Relaxed crystal structures

ThIrBi (F-43m), relaxed in r2SCAN:
{"group": "F-43m", "cell": {"a": 6.828}, "sites": [["Th", "4a", 0, 0, 0], ["Ir", "4c", 0.25, 0.25, 0.25], ["Bi", "4b", 0.5, 0.5, 0.5]]}
